Relaxed structures from a DFT study of Co on N's site in free-standing monolayer h-BN

They can include metastable forms and reference structures, such as a clean host or a free molecule. Learned potentials proposed many of the starting structures, and made any amorphous part.

A slab (B81CoN80, charge -1, net moment 1 μB), relaxed in r2SCAN+rVV10:
162
Lattice="22.4948 0 0 -11.2474 19.4811 0 0 0 16" pbc="T T F"
Co 0.001 1.444 7.02
B 1.264 2.173 8.139
B 21.232 2.173 8.138
B 11.248 19.465 8.138
B 2.495 0.003 8.529
B 20 0.003 8.525
N 2.509 1.44 8.463
N 19.986 1.44 8.46
N -1.252 3.618 8.463
N 1.252 3.618 8.463
B 0 4.324 8.531
N -9.99 18.753 8.462
N 9.991 18.753 8.459
B 3.737 2.157 8.619
B 18.759 2.157 8.617
N 3.749 3.607 8.647
N 18.746 3.607 8.648
B -2.486 4.322 8.621
B 2.487 4.322 8.62
N 11.248 16.595 8.645
B -9.997 17.331 8.619
B 9.998 17.331 8.615
N 4.998 1.441 8.738
N 17.497 1.441 8.733
B 4.988 4.323 8.749
N -2.497 5.772 8.743
N 0 5.773 8.701
N 2.498 5.772 8.739
B 11.248 15.164 8.749
N -8.747 16.596 8.739
N 8.747 16.596 8.732
N -7.497 18.759 8.698
N 7.497 18.759 8.691
B 4.992 0 8.759
B 17.503 0 8.751
B 6.24 2.161 8.801
B 16.255 2.161 8.798
N 6.247 3.606 8.801
N 16.249 3.606 8.801
B 17.507 4.323 8.752
N 4.997 5.771 8.801
N 17.499 5.771 8.807
B -3.741 6.488 8.808
B -1.246 6.488 8.764
B 1.246 6.488 8.761
B 3.742 6.488 8.802
N 1.249 7.937 8.848
B 9.998 12.995 8.85
N 9.998 14.433 8.798
N 12.497 14.433 8.803
B -8.749 15.161 8.804
B 8.75 15.161 8.796
N -6.248 16.596 8.846
N 6.248 16.596 8.835
B -7.501 17.323 8.759
B 7.502 17.322 8.751
N -4.999 18.759 8.844
N 4.999 18.759 8.835
B 7.494 -0.001 8.877
B 9.996 -0.001 8.929
B 12.499 -0.001 8.926
B 15.001 -0.001 8.87
N 7.497 1.442 8.861
N 9.997 1.442 8.916
N 12.498 1.442 8.915
N 14.998 1.442 8.857
B 8.744 2.162 8.888
B 11.248 2.163 8.915
B 13.751 2.162 8.886
N 8.747 3.607 8.883
N 11.248 3.607 8.909
N 13.749 3.606 8.883
B 7.492 4.326 8.85
B 9.996 4.327 8.899
B 12.5 4.327 8.9
B 15.003 4.326 8.853
N 7.497 5.771 8.864
N 9.997 5.771 8.901
N 12.498 5.771 8.904
N 14.999 5.771 8.87
B 6.243 6.49 8.85
B 8.745 6.492 8.89
B 11.248 6.492 8.907
B 13.75 6.492 8.895
B 16.253 6.49 8.858
N -3.747 7.936 8.871
N -1.249 7.937 8.851
N 3.748 7.936 8.863
N 6.247 7.936 8.883
N 8.747 7.936 8.901
N 11.248 7.937 8.91
N 13.748 7.936 8.907
N 16.248 7.936 8.892
B -4.995 8.655 8.899
B -2.496 8.654 8.886
B 0 8.654 8.877
B 2.497 8.655 8.879
B 4.995 8.656 8.888
B 7.496 8.657 8.898
B 9.997 8.659 8.906
B 12.498 8.659 8.909
B 15 8.657 8.907
N -4.998 10.101 8.928
N -2.498 10.101 8.932
N 0 10.101 8.93
N 2.499 10.101 8.924
N 4.998 10.101 8.916
N 7.498 10.102 8.907
N 9.998 10.102 8.902
N 12.498 10.102 8.906
N 14.997 10.102 8.918
B -6.247 10.824 8.925
B -3.748 10.822 8.94
B -1.249 10.821 8.946
B 1.249 10.821 8.941
B 3.748 10.822 8.93
B 6.248 10.824 8.913
B 8.748 10.826 8.898
B 11.248 10.827 8.893
B 13.748 10.826 8.906
N -6.248 12.267 8.926
N 3.749 12.266 8.945
N 6.249 12.267 8.913
N 8.748 12.268 8.881
N 11.248 12.268 8.867
N 13.747 12.268 8.889
B -7.498 12.992 8.895
B -4.999 12.989 8.938
B 4.999 12.989 8.926
B 7.499 12.992 8.884
B 12.497 12.995 8.854
N -7.498 14.432 8.866
N -4.999 14.431 8.928
N 4.999 14.431 8.915
N 7.498 14.432 8.855
B -6.25 15.156 8.881
B -3.75 15.153 8.942
B 3.751 15.153 8.931
B 6.25 15.156 8.869
N -3.749 16.595 8.925
N 3.749 16.595 8.915
B -5.002 17.318 8.872
B -2.501 17.317 8.939
B 2.501 17.317 8.932
B 5.002 17.318 8.862
N -2.5 18.759 8.922
N 0 18.759 8.945
N 2.5 18.759 8.916
N -3.749 12.266 8.956
N -1.249 12.266 8.97
N 1.25 12.266 8.966
B -2.499 12.987 8.967
B 0 12.987 8.974
B 2.5 12.987 8.959
N -2.499 14.43 8.969
N 0 14.43 8.98
N 2.5 14.43 8.96
B -1.25 15.152 8.972
B 1.25 15.152 8.968
N -1.25 16.595 8.964
N 1.25 16.595 8.96
B 0 17.316 8.958

A slab (B81CoN80, charge -1, net moment 1 μB), relaxed in HSE06:
162
Lattice="22.4557 0 0 -11.2278 19.4472 0 0 0 16" pbc="T T F"
Co 0 1.439 7.051
B -1.25 2.162 8.197
B 1.25 2.162 8.197
B -11.228 19.444 8.2
N 2.499 1.437 8.516
N 19.956 1.437 8.516
N -1.247 3.606 8.514
N 1.247 3.606 8.514
N -9.975 18.725 8.516
N 9.976 18.725 8.517
B 2.489 0.004 8.579
B 19.967 0.004 8.581
B 0 4.315 8.577
B 3.726 2.152 8.665
B 18.73 2.152 8.665
N 3.74 3.6 8.691
N 18.716 3.6 8.69
B -2.479 4.311 8.662
B 2.479 4.311 8.663
N 0 5.763 8.731
N 11.228 16.569 8.691
B -9.981 17.305 8.664
B 9.981 17.305 8.666
N -7.485 18.727 8.734
N 7.485 18.727 8.738
B 4.983 0 8.789
B 17.473 0 8.792
N 4.987 1.439 8.775
N 17.469 1.439 8.776
B 6.228 2.157 8.827
B 16.228 2.157 8.828
N 6.234 3.6 8.826
N 16.221 3.6 8.825
B 4.978 4.315 8.781
B 17.478 4.315 8.779
N -2.492 5.76 8.769
N 2.492 5.76 8.771
N 4.987 5.76 8.825
N 17.469 5.76 8.82
B -3.734 6.476 8.82
B -1.244 6.476 8.783
B 1.244 6.476 8.785
B 3.734 6.475 8.824
N 9.981 14.409 8.825
N 12.475 14.409 8.823
B -8.734 15.136 8.822
B 8.735 15.136 8.828
B 11.228 15.14 8.78
N -8.733 16.57 8.772
N 8.733 16.57 8.776
B -7.489 17.293 8.787
B 7.489 17.293 8.792
B 7.481 -0.001 8.886
B 9.979 -0.001 8.925
B 12.477 -0.001 8.926
B 14.975 -0.001 8.889
N 7.483 1.44 8.876
N 9.98 1.44 8.916
N 12.476 1.44 8.917
N 14.973 1.44 8.878
B 8.728 2.159 8.895
B 11.228 2.159 8.914
B 13.728 2.159 8.895
N 8.731 3.6 8.89
N 11.228 3.601 8.907
N 13.725 3.6 8.889
B 7.478 4.318 8.864
B 9.978 4.319 8.899
B 12.478 4.32 8.898
B 14.978 4.318 8.862
N 7.483 5.761 8.873
N 9.98 5.761 8.897
N 12.476 5.761 8.895
N 14.973 5.761 8.869
B 6.231 6.478 8.863
B 8.729 6.48 8.89
B 11.228 6.481 8.897
B 13.726 6.48 8.886
B 16.225 6.478 8.857
N -3.74 7.922 8.865
N -1.247 7.923 8.852
N 1.247 7.923 8.854
N 3.741 7.921 8.871
N 6.236 7.922 8.887
N 8.732 7.923 8.896
N 11.228 7.923 8.897
N 13.724 7.923 8.891
N 16.22 7.922 8.879
B -4.986 8.64 8.883
B -2.492 8.639 8.876
B 0 8.64 8.872
B 2.492 8.639 8.881
B 4.986 8.64 8.891
B 7.482 8.642 8.897
B 9.979 8.644 8.897
B 12.477 8.644 8.894
B 14.974 8.642 8.89
N -4.989 10.083 8.902
N -2.494 10.084 8.907
N 0 10.084 8.91
N 2.494 10.084 8.913
N 4.989 10.083 8.912
N 7.485 10.084 8.905
N 9.98 10.085 8.895
N 12.476 10.085 8.892
N 14.971 10.084 8.896
B -6.236 10.805 8.902
B -3.741 10.803 8.912
B -1.247 10.802 8.918
B 1.247 10.802 8.921
B 3.741 10.803 8.92
B 6.236 10.805 8.911
B 8.732 10.807 8.897
B 11.228 10.808 8.887
B 13.724 10.807 8.891
N -6.237 12.246 8.904
N -3.742 12.245 8.923
N -1.247 12.245 8.935
N 1.247 12.245 8.939
N 3.742 12.245 8.933
N 6.238 12.246 8.914
N 8.733 12.247 8.888
N 11.228 12.247 8.87
N 13.723 12.247 8.881
B -7.486 12.97 8.885
B -4.99 12.966 8.913
B -2.495 12.965 8.933
B 0 12.964 8.942
B 2.495 12.965 8.94
B 4.99 12.966 8.923
B 7.486 12.97 8.894
B 9.981 12.973 8.862
B 12.475 12.973 8.859
N -7.485 14.408 8.868
N -4.99 14.406 8.91
N -2.495 14.405 8.937
N 0 14.405 8.949
N 2.495 14.405 8.944
N 4.99 14.406 8.92
N 7.486 14.408 8.877
B -6.239 15.13 8.88
B -3.744 15.127 8.921
B -1.248 15.126 8.944
B 1.248 15.126 8.947
B 3.744 15.127 8.93
B 6.24 15.13 8.888
N -6.237 16.567 8.857
N -3.742 16.566 8.914
N -1.247 16.566 8.943
N 1.248 16.566 8.945
N 3.742 16.566 8.922
N 6.237 16.567 8.864
B -4.993 17.288 8.877
B -2.497 17.287 8.926
B 0 17.286 8.942
B 2.497 17.287 8.931
B 4.993 17.288 8.884
N -4.991 18.726 8.86
N -2.495 18.726 8.918
N 0 18.727 8.936
N 2.496 18.727 8.922
N 4.991 18.726 8.865

A slab (B81CoN80, charge -2), relaxed in r2SCAN+rVV10:
162
Lattice="22.4948 0 0 -11.2474 19.4811 0 0 0 16" pbc="T T F"
Co 0 1.444 7.062
B 1.284 2.184 8.148
B 21.212 2.184 8.149
B 11.248 19.443 8.148
B 2.499 0.001 8.529
B 19.997 0.001 8.529
N 2.513 1.442 8.465
N 19.982 1.442 8.465
N -1.255 3.62 8.465
N 1.256 3.62 8.465
B 0 4.327 8.53
N -9.989 18.749 8.464
N 9.99 18.749 8.464
B 3.744 2.16 8.629
B 18.751 2.16 8.629
B -2.493 4.327 8.63
B 2.493 4.327 8.629
B -9.996 17.324 8.628
B 9.997 17.324 8.628
N 5 1.442 8.744
N 17.495 1.442 8.744
N 3.751 3.608 8.661
N 18.745 3.608 8.662
N -2.499 5.773 8.745
N 0 5.772 8.697
N 2.499 5.773 8.744
N -8.746 16.595 8.743
N 8.747 16.595 8.743
N 11.248 16.594 8.66
N -7.497 18.759 8.697
N 7.498 18.76 8.696
B 4.995 0 8.757
B 17.501 0 8.757
B 6.244 2.162 8.807
B 16.251 2.162 8.808
N 6.248 3.607 8.813
N 16.248 3.607 8.813
B 4.993 4.325 8.763
B 17.503 4.325 8.764
N 4.998 5.771 8.812
N 17.498 5.771 8.813
B -3.744 6.49 8.808
B -1.247 6.49 8.758
B 1.248 6.49 8.757
B 3.745 6.49 8.807
N -1.249 7.936 8.837
N 1.249 7.936 8.836
N 9.998 14.432 8.812
N 12.497 14.432 8.812
B -8.748 15.158 8.807
B 8.749 15.158 8.806
B 11.248 15.16 8.763
N -6.248 16.596 8.836
N 6.249 16.596 8.835
B -7.5 17.321 8.757
B 7.501 17.321 8.757
N -4.999 18.759 8.836
N 5 18.759 8.836
B 7.496 -0.001 8.868
B 9.997 -0.001 8.912
B 12.498 -0.001 8.912
B 15 -0.001 8.868
N 7.498 1.442 8.86
N 9.998 1.442 8.907
N 12.498 1.442 8.907
N 14.998 1.442 8.86
B 8.746 2.163 8.886
B 11.248 2.163 8.908
B 13.75 2.163 8.886
N 8.747 3.607 8.886
N 11.248 3.607 8.907
N 13.748 3.607 8.886
B 7.494 4.327 8.859
B 9.997 4.328 8.901
B 12.499 4.328 8.901
B 15.001 4.327 8.859
N 7.497 5.771 8.873
N 9.997 5.772 8.904
N 12.498 5.772 8.904
N 14.998 5.771 8.873
B 6.245 6.491 8.859
B 8.746 6.493 8.895
B 11.248 6.493 8.908
B 13.749 6.492 8.896
B 16.25 6.491 8.86
N -3.748 7.936 8.861
N 3.748 7.936 8.86
N 6.248 7.936 8.885
N 8.748 7.937 8.904
N 11.248 7.937 8.91
N 13.748 7.937 8.904
N 16.248 7.936 8.886
B -4.996 8.656 8.886
B -2.497 8.655 8.868
B 0 8.656 8.858
B 2.498 8.656 8.867
B 4.997 8.657 8.885
B 7.497 8.658 8.9
B 9.997 8.659 8.907
B 12.498 8.659 8.908
B 14.999 8.658 8.901
N -4.998 10.101 8.907
N -2.499 10.101 8.903
N 0 10.101 8.9
N 2.499 10.101 8.903
N 4.998 10.101 8.906
N 7.498 10.102 8.906
N 9.998 10.102 8.903
N 12.497 10.102 8.904
N 14.997 10.102 8.907
B -6.248 10.823 8.909
B -3.748 10.822 8.912
B -1.249 10.821 8.912
B 1.249 10.821 8.911
B 3.748 10.822 8.911
B 6.248 10.823 8.908
B 8.748 10.825 8.9
B 11.248 10.825 8.895
B 13.747 10.825 8.9
N -6.248 12.266 8.907
N -3.749 12.266 8.923
N -1.249 12.266 8.93
N 1.25 12.266 8.93
N 3.749 12.266 8.922
N 6.249 12.267 8.906
N 8.748 12.267 8.885
N 11.248 12.267 8.872
N 13.747 12.267 8.886
B -7.498 12.99 8.885
B -4.999 12.988 8.912
B -2.499 12.987 8.929
B 0 12.987 8.934
B 2.5 12.987 8.928
B 4.999 12.988 8.911
B 7.499 12.99 8.885
B 9.998 12.992 8.858
B 12.497 12.992 8.859
N -7.498 14.432 8.86
N -4.998 14.431 8.903
N -2.499 14.43 8.93
N 0 14.43 8.938
N 2.5 14.43 8.929
N 4.999 14.431 8.902
N 7.498 14.432 8.859
B -6.249 15.155 8.868
B -3.75 15.153 8.912
B -1.25 15.152 8.934
B 1.25 15.152 8.933
B 3.75 15.153 8.911
B 6.25 15.155 8.867
N -3.749 16.595 8.9
N -1.249 16.595 8.93
N 1.25 16.595 8.93
N 3.749 16.595 8.899
B -5 17.318 8.858
B -2.5 17.317 8.911
B 0 17.316 8.929
B 2.501 17.317 8.911
B 5.001 17.318 8.857
N -2.5 18.759 8.903
N 0 18.759 8.923
N 2.5 18.759 8.903

A slab (B81CoN80, charge -2, net moment 2 μB), relaxed in r2SCAN+rVV10:
162
Lattice="22.4948 0 0 -11.2474 19.4811 0 0 0 16" pbc="T T F"
Co 0 1.443 7.031
B 1.266 2.174 8.146
B 21.229 2.174 8.147
B 11.248 19.462 8.146
B 2.496 0.002 8.538
B 20 0.002 8.538
N 2.51 1.44 8.471
N 19.986 1.44 8.472
N -1.252 3.618 8.471
N 1.253 3.618 8.471
B 0 4.324 8.538
N -9.99 18.752 8.472
N 9.99 18.752 8.471
B 3.738 2.157 8.63
B 18.758 2.157 8.63
B -2.487 4.322 8.63
B 2.488 4.322 8.63
B -9.997 17.33 8.63
B 9.998 17.33 8.63
N 4.999 1.441 8.748
N 17.497 1.441 8.749
N 3.749 3.607 8.659
N 18.746 3.607 8.659
N -2.498 5.772 8.748
N 0 5.773 8.707
N 2.498 5.772 8.748
N -8.747 16.596 8.748
N 8.747 16.596 8.749
N 11.248 16.595 8.659
N -7.497 18.759 8.707
N 7.498 18.759 8.707
B 4.993 0 8.767
B 17.503 0 8.767
B 6.241 2.161 8.81
B 16.254 2.161 8.811
N 6.247 3.606 8.811
N 16.249 3.606 8.812
B 4.989 4.323 8.761
B 17.506 4.323 8.761
N 4.997 5.771 8.811
N 17.498 5.771 8.812
B -3.742 6.488 8.81
B -1.246 6.488 8.766
B 1.247 6.488 8.766
B 3.743 6.488 8.81
N -1.249 7.937 8.848
N 1.249 7.937 8.848
N 9.998 14.433 8.812
N 12.497 14.433 8.812
B -8.749 15.16 8.811
B 8.749 15.16 8.811
B 11.248 15.164 8.761
N -6.248 16.596 8.849
N 6.248 16.596 8.849
B -7.501 17.322 8.767
B 7.502 17.322 8.767
N -4.999 18.759 8.849
N 5 18.759 8.849
B 7.494 -0.001 8.88
B 9.997 -0.001 8.93
B 12.499 -0.001 8.93
B 15.001 -0.001 8.881
N 7.497 1.442 8.868
N 9.997 1.442 8.919
N 12.498 1.442 8.919
N 14.998 1.442 8.868
B 8.744 2.163 8.893
B 11.248 2.163 8.918
B 13.751 2.163 8.894
N 8.747 3.607 8.89
N 11.248 3.607 8.913
N 13.749 3.607 8.89
B 7.493 4.326 8.859
B 9.996 4.327 8.904
B 12.499 4.327 8.904
B 15.003 4.326 8.86
N 7.497 5.771 8.873
N 9.997 5.772 8.906
N 12.498 5.772 8.906
N 14.999 5.771 8.873
B 6.243 6.49 8.859
B 8.745 6.492 8.896
B 11.248 6.493 8.91
B 13.75 6.492 8.897
B 16.252 6.49 8.86
N -3.747 7.936 8.868
N 3.748 7.936 8.867
N 6.247 7.936 8.889
N 8.747 7.937 8.906
N 11.248 7.937 8.912
N 13.748 7.937 8.906
N 16.248 7.936 8.89
B -4.995 8.656 8.893
B -2.496 8.655 8.88
B 0 8.655 8.873
B 2.497 8.655 8.88
B 4.996 8.656 8.893
B 7.496 8.658 8.904
B 9.997 8.659 8.909
B 12.498 8.659 8.91
B 14.999 8.658 8.904
N -4.998 10.101 8.919
N -2.499 10.101 8.921
N 0 10.101 8.921
N 2.499 10.101 8.921
N 4.998 10.101 8.919
N 7.498 10.102 8.913
N 9.998 10.102 8.906
N 12.498 10.102 8.906
N 14.997 10.102 8.913
B -6.247 10.824 8.918
B -3.748 10.822 8.93
B -1.249 10.821 8.934
B 1.249 10.821 8.934
B 3.748 10.822 8.929
B 6.248 10.823 8.918
B 8.748 10.825 8.904
B 11.248 10.826 8.897
B 13.748 10.825 8.904
N -6.248 12.267 8.919
N -3.749 12.266 8.944
N 3.749 12.266 8.944
N 6.249 12.267 8.919
N 8.748 12.268 8.889
N 11.248 12.268 8.873
N 13.747 12.268 8.89
B -7.498 12.992 8.893
B -4.999 12.989 8.93
B 4.999 12.989 8.929
B 7.499 12.992 8.893
B 9.998 12.994 8.859
B 12.497 12.994 8.859
N -7.498 14.432 8.868
N -4.999 14.431 8.922
N 4.999 14.431 8.922
N 7.498 14.432 8.868
B -6.25 15.156 8.881
B -3.75 15.153 8.935
B 3.75 15.153 8.935
B 6.25 15.156 8.881
N -3.749 16.595 8.921
N 3.749 16.595 8.921
B -5.001 17.318 8.873
B -2.501 17.317 8.935
B 2.501 17.317 8.935
B 5.002 17.318 8.873
N -2.5 18.759 8.922
N 0 18.759 8.944
N 2.5 18.759 8.922
N -1.249 12.266 8.957
N 1.25 12.266 8.957
B -2.499 12.987 8.954
B 0 12.987 8.962
B 2.5 12.987 8.954
N -2.499 14.431 8.957
N 0 14.43 8.969
N 2.5 14.431 8.957
B -1.25 15.152 8.962
B 1.25 15.152 8.962
N -1.25 16.595 8.957
N 1.25 16.595 8.957
B 0 17.317 8.954

A slab (B81CoN80, charge -2), relaxed in HSE06:
162
Lattice="22.4557 0 0 -11.2278 19.4472 0 0 0 16" pbc="T T F"
Co 0.001 1.441 7.051
B 1.282 2.181 8.145
B 21.174 2.181 8.145
B 11.228 19.408 8.144
B 2.493 0.001 8.52
B 19.963 0.001 8.518
N 2.508 1.441 8.457
N 19.948 1.441 8.455
N -1.254 3.611 8.458
N 1.254 3.612 8.457
B 0 4.319 8.521
N -9.975 18.716 8.456
N 9.975 18.716 8.455
B 3.738 2.157 8.63
B 18.718 2.157 8.629
B -2.489 4.319 8.63
B 2.49 4.319 8.63
B -9.979 17.292 8.628
B 9.98 17.292 8.628
N 4.99 1.44 8.746
N 17.466 1.44 8.745
N 3.744 3.602 8.667
N 18.712 3.602 8.667
N -2.494 5.762 8.745
N 0 5.76 8.69
N 2.495 5.762 8.745
N -8.732 16.567 8.744
N 8.732 16.566 8.744
N 11.228 16.565 8.665
N -7.486 18.728 8.69
N 7.487 18.728 8.689
B 4.985 0 8.757
B 17.471 0 8.756
B 6.233 2.159 8.812
B 16.223 2.159 8.812
N 6.236 3.601 8.818
N 16.22 3.6 8.818
B 4.984 4.318 8.769
B 17.472 4.318 8.769
N 4.989 5.761 8.817
N 17.467 5.761 8.817
B -3.738 6.479 8.81
B -1.245 6.478 8.755
B 1.246 6.478 8.755
B 3.739 6.479 8.81
N -1.246 7.921 8.836
N 1.247 7.921 8.836
N 9.981 14.407 8.815
N 12.475 14.407 8.815
B -8.733 15.131 8.809
B 8.734 15.131 8.81
B 11.228 15.133 8.767
N -6.238 16.568 8.837
N 6.239 16.568 8.838
B -7.488 17.291 8.756
B 7.488 17.291 8.755
N -4.992 18.727 8.839
N 4.992 18.727 8.839
B 7.482 0 8.873
B 9.979 0 8.921
B 12.477 0 8.921
B 14.974 0 8.874
N 7.484 1.44 8.866
N 9.98 1.44 8.915
N 12.476 1.44 8.915
N 14.972 1.44 8.866
B 8.73 2.16 8.892
B 11.228 2.16 8.916
B 13.726 2.16 8.892
N 8.732 3.601 8.892
N 11.228 3.601 8.913
N 13.724 3.601 8.892
B 7.481 4.319 8.864
B 9.979 4.32 8.906
B 12.477 4.32 8.906
B 14.975 4.319 8.864
N 7.484 5.761 8.878
N 9.98 5.762 8.909
N 12.476 5.762 8.908
N 14.972 5.761 8.877
B 6.234 6.48 8.863
B 8.731 6.481 8.899
B 11.228 6.482 8.912
B 13.725 6.481 8.899
B 16.222 6.48 8.863
N -3.741 7.922 8.862
N 3.742 7.922 8.863
N 6.237 7.922 8.89
N 8.732 7.923 8.908
N 11.228 7.923 8.913
N 13.724 7.923 8.907
N 16.219 7.922 8.889
B -4.987 8.641 8.888
B -2.493 8.64 8.87
B 0 8.64 8.859
B 2.493 8.64 8.87
B 4.988 8.641 8.89
B 7.484 8.643 8.905
B 9.98 8.644 8.911
B 12.476 8.644 8.91
B 14.972 8.643 8.903
N -4.989 10.083 8.91
N -2.494 10.083 8.907
N 0 10.083 8.904
N 2.495 10.083 8.908
N 4.99 10.083 8.912
N 7.485 10.084 8.911
N 9.98 10.084 8.907
N 12.476 10.084 8.906
N 14.971 10.084 8.91
B -6.237 10.804 8.911
B -3.741 10.803 8.916
B -1.247 10.802 8.917
B 1.247 10.802 8.917
B 3.742 10.803 8.918
B 6.237 10.804 8.914
B 8.733 10.806 8.904
B 11.228 10.806 8.898
B 13.724 10.806 8.903
N -6.237 12.245 8.91
N -3.742 12.245 8.928
N -1.247 12.244 8.937
N 1.248 12.244 8.938
N 3.743 12.245 8.93
N 6.238 12.245 8.913
N 8.733 12.246 8.889
N 11.228 12.246 8.875
N 13.723 12.246 8.888
B -7.485 12.968 8.888
B -4.99 12.966 8.917
B -2.495 12.965 8.936
B 0 12.964 8.942
B 2.495 12.965 8.937
B 4.991 12.966 8.919
B 7.486 12.968 8.89
B 9.981 12.969 8.862
B 12.475 12.969 8.861
N -7.485 14.407 8.862
N -4.99 14.406 8.908
N -2.495 14.406 8.938
N 0 14.405 8.949
N 2.496 14.405 8.939
N 4.991 14.406 8.91
N 7.486 14.407 8.864
B -6.239 15.129 8.871
B -3.743 15.127 8.918
B -1.248 15.126 8.943
B 1.248 15.126 8.944
B 3.744 15.127 8.919
B 6.239 15.129 8.872
N -3.743 16.567 8.906
N -1.248 16.566 8.94
N 1.248 16.566 8.94
N 3.744 16.567 8.907
B -4.993 17.288 8.861
B -2.496 17.287 8.92
B 0 17.286 8.939
B 2.497 17.287 8.92
B 4.993 17.288 8.862
N -2.496 18.727 8.911
N 0 18.727 8.933
N 2.496 18.727 8.911

A slab (B81CoN80, charge +2, net moment 2 μB), relaxed in HSE06:
162
Lattice="22.4557 0 0 -11.2278 19.4472 0 0 0 16" pbc="T T F"
Co -0.01 1.437 7.09
B 1.36 2.218 8.49
B 21.095 2.226 8.497
N 1.242 3.603 8.539
N 9.976 18.731 8.545
B 11.234 19.32 8.496
N 2.501 1.433 8.592
N 19.953 1.438 8.581
N -1.249 3.608 8.574
B 2.527 4.346 8.641
B -0.002 4.357 8.593
B 9.975 17.246 8.646
N -9.97 18.726 8.592
B -8.698 19.428 8.637
B 8.7 19.432 8.602
B 17.447 0 8.739
N 4.995 1.442 8.747
N 17.46 1.443 8.743
B 3.783 2.174 8.681
B 18.671 2.177 8.688
N 3.746 3.603 8.684
N 18.707 3.605 8.716
B 19.926 4.35 8.683
N -2.5 5.766 8.735
N -0.001 5.761 8.672
N 2.498 5.763 8.693
B -1.257 6.498 8.73
B 1.256 6.498 8.707
N -8.731 16.561 8.747
N 8.733 16.563 8.7
N 11.228 16.562 8.685
B 12.484 17.245 8.681
B 7.476 17.271 8.716
N -7.483 18.726 8.723
N 7.486 18.728 8.682
B 5.01 -0.001 8.763
B 7.495 0.002 8.84
B 14.962 0.002 8.828
N 7.487 1.442 8.837
N 14.968 1.443 8.837
B 6.256 2.167 8.798
B 16.199 2.168 8.805
N 6.241 3.603 8.801
N 16.214 3.604 8.823
B 5.011 4.333 8.758
B 7.496 4.328 8.845
B 17.443 4.334 8.792
N 4.993 5.763 8.778
N 17.461 5.764 8.82
B 3.757 6.493 8.756
B 6.248 6.489 8.827
B 18.698 6.495 8.799
N -3.746 7.924 8.83
N -1.249 7.921 8.779
N 1.249 7.92 8.759
N 3.745 7.923 8.791
N 6.24 7.923 8.841
B -2.501 8.649 8.82
B 0 8.65 8.787
B 2.501 8.649 8.791
B 4.997 8.647 8.826
N -2.496 10.082 8.847
N 0 10.081 8.823
N 2.496 10.082 8.821
N 4.992 10.083 8.839
B -1.249 10.806 8.846
B 1.249 10.806 8.832
B 3.746 10.805 8.836
N 3.744 12.244 8.844
N 6.239 12.243 8.842
N 8.734 12.243 8.844
B 4.991 12.962 8.838
B 7.485 12.957 8.829
B 9.98 12.953 8.83
B 12.475 12.952 8.845
N -7.486 14.403 8.837
N 4.992 14.405 8.826
N 7.487 14.403 8.796
N 9.981 14.402 8.781
N 12.475 14.402 8.801
B -6.234 15.116 8.84
B 3.742 15.123 8.837
B 6.235 15.117 8.797
B 8.73 15.108 8.762
B 11.228 15.102 8.76
B 13.726 15.107 8.798
N -6.239 16.565 8.813
N 3.745 16.567 8.83
N 6.241 16.566 8.768
B -7.475 17.27 8.763
B -4.983 17.282 8.829
B 4.984 17.283 8.796
N -4.99 18.728 8.812
N 4.991 18.729 8.788
B 9.983 0.002 8.877
B 12.473 0.002 8.874
N 9.981 1.442 8.881
N 12.475 1.442 8.882
B 8.74 2.165 8.866
B 11.228 2.164 8.89
B 13.715 2.165 8.87
N 8.734 3.603 8.871
N 11.227 3.603 8.899
N 13.721 3.603 8.883
B 9.983 4.325 8.893
B 12.471 4.326 8.9
B 14.959 4.328 8.866
N 7.487 5.763 8.853
N 9.981 5.763 8.899
N 12.474 5.763 8.909
N 14.967 5.764 8.882
B 8.738 6.486 8.883
B 11.227 6.485 8.909
B 13.717 6.486 8.903
B 16.206 6.489 8.864
N 8.734 7.923 8.886
N 11.227 7.923 8.91
N 13.721 7.923 8.908
N 16.215 7.924 8.88
B 7.49 8.644 8.867
B 9.982 8.642 8.897
B 12.473 8.643 8.909
B 14.965 8.645 8.898
B 17.458 8.648 8.866
N -4.992 10.083 8.878
N 7.486 10.083 8.864
N 9.98 10.083 8.886
N 12.474 10.083 8.899
N 14.969 10.083 8.897
B -3.745 10.805 8.869
B 6.24 10.802 8.851
B 8.734 10.799 8.868
B 11.228 10.798 8.883
B 13.721 10.799 8.892
B 16.215 10.802 8.888
N -6.239 12.243 8.88
N -3.743 12.243 8.876
N -1.248 12.243 8.864
N 1.248 12.243 8.851
N 11.228 12.242 8.855
N 13.722 12.243 8.871
B -4.99 12.961 8.876
B -2.495 12.964 8.874
B 0 12.965 8.863
B 2.496 12.964 8.851
B 14.971 12.956 8.865
N -4.991 14.405 8.864
N -2.496 14.405 8.876
N 0.001 14.405 8.872
N 2.497 14.405 8.854
B -3.741 15.123 8.868
B -1.247 15.125 8.876
B 1.248 15.125 8.865
N -3.744 16.567 8.858
N -1.248 16.567 8.877
N 1.249 16.567 8.868
B -2.492 17.286 8.868
B 0.001 17.287 8.876
B 2.493 17.286 8.851
N -2.495 18.728 8.865
N 0 18.728 8.879
N 2.496 18.729 8.854
